Relaxed crystal structures

ThOsIrSi2 (P4/nmm), relaxed in r2SCAN:
{"group": "P4/nmm", "origin": 2, "cell": {"a": 4.239, "c": 9.677}, "sites": [["Th", "2c", 0.25, 0.25, 0.25], ["Os", "2a", 0.75, 0.25, 0], ["Ir", "2c", 0.25, 0.25, 0.6263], ["Si", "2b", 0.75, 0.25, 0.5], ["Si", "2c", 0.25, 0.25, 0.878]]}

ThOsPtSi2 (P4/nmm), relaxed in r2SCAN:
{"group": "P4/nmm", "origin": 2, "cell": {"a": 4.259, "c": 9.715}, "sites": [["Th", "2c", 0.25, 0.25, 0.2453], ["Os", "2a", 0.75, 0.25, 0], ["Pt", "2c", 0.25, 0.25, 0.6235], ["Si", "2b", 0.75, 0.25, 0.5], ["Si", "2c", 0.25, 0.25, 0.8802]]}

ThIr2BeSi (P4/nmm), relaxed in r2SCAN:
{"group": "P4/nmm", "origin": 2, "cell": {"a": 4.107, "c": 9.751}, "sites": [["Th", "2c", 0.25, 0.25, 0.2615], ["Ir", "2a", 0.75, 0.25, 0], ["Ir", "2c", 0.25, 0.25, 0.6147], ["Be", "2b", 0.75, 0.25, 0.5], ["Si", "2c", 0.25, 0.25, 0.8658]]}

ThCoIrSi2 (P4/nmm), relaxed in r2SCAN:
{"group": "P4/nmm", "origin": 2, "cell": {"a": 4.16, "c": 9.597}, "sites": [["Th", "2c", 0.25, 0.25, 0.2377], ["Co", "2a", 0.75, 0.25, 0], ["Ir", "2c", 0.25, 0.25, 0.6304], ["Si", "2b", 0.75, 0.25, 0.5], ["Si", "2c", 0.25, 0.25, 0.8853]]}

ThCoIrSi2 (P4/nmm), no spin, relaxed in r2SCAN:
{"group": "P4/nmm", "origin": 2, "cell": {"a": 4.104, "c": 9.807}, "sites": [["Th", "2c", 0.25, 0.25, 0.2394], ["Co", "2a", 0.75, 0.25, 0], ["Ir", "2c", 0.25, 0.25, 0.6311], ["Si", "2b", 0.75, 0.25, 0.5], ["Si", "2c", 0.25, 0.25, 0.881]]}

ThIrPtSi2 (P4/nmm), relaxed in r2SCAN:
{"group": "P4/nmm", "origin": 2, "cell": {"a": 4.186, "c": 9.997}, "sites": [["Th", "2c", 0.25, 0.25, 0.2471], ["Ir", "2a", 0.75, 0.25, 0], ["Pt", "2c", 0.25, 0.25, 0.623], ["Si", "2b", 0.75, 0.25, 0.5], ["Si", "2c", 0.25, 0.25, 0.8705]]}

ThIrPtSi2 (P4/nmm), relaxed in r2SCAN:
{"group": "P4/nmm", "origin": 2, "cell": {"a": 4.239, "c": 9.85}, "sites": [["Th", "2c", 0.25, 0.25, 0.2563], ["Pt", "2a", 0.75, 0.25, 0], ["Ir", "2c", 0.25, 0.25, 0.622], ["Si", "2b", 0.75, 0.25, 0.5], ["Si", "2c", 0.25, 0.25, 0.8645]]}

LaIrPtSi2 (P4/nmm), relaxed in r2SCAN:
{"group": "P4/nmm", "origin": 2, "cell": {"a": 4.216, "c": 10.044}, "sites": [["La", "2c", 0.25, 0.25, 0.2557], ["Ir", "2a", 0.75, 0.25, 0], ["Pt", "2c", 0.25, 0.25, 0.6244], ["Si", "2b", 0.75, 0.25, 0.5], ["Si", "2c", 0.25, 0.25, 0.8758]]}

YIrPtSi2 (P4/nmm), relaxed in r2SCAN:
{"group": "P4/nmm", "origin": 2, "cell": {"a": 4.112, "c": 9.918}, "sites": [["Y", "2c", 0.25, 0.25, 0.2517], ["Ir", "2a", 0.75, 0.25, 0], ["Pt", "2c", 0.25, 0.25, 0.6294], ["Si", "2b", 0.75, 0.25, 0.5], ["Si", "2c", 0.25, 0.25, 0.8722]]}
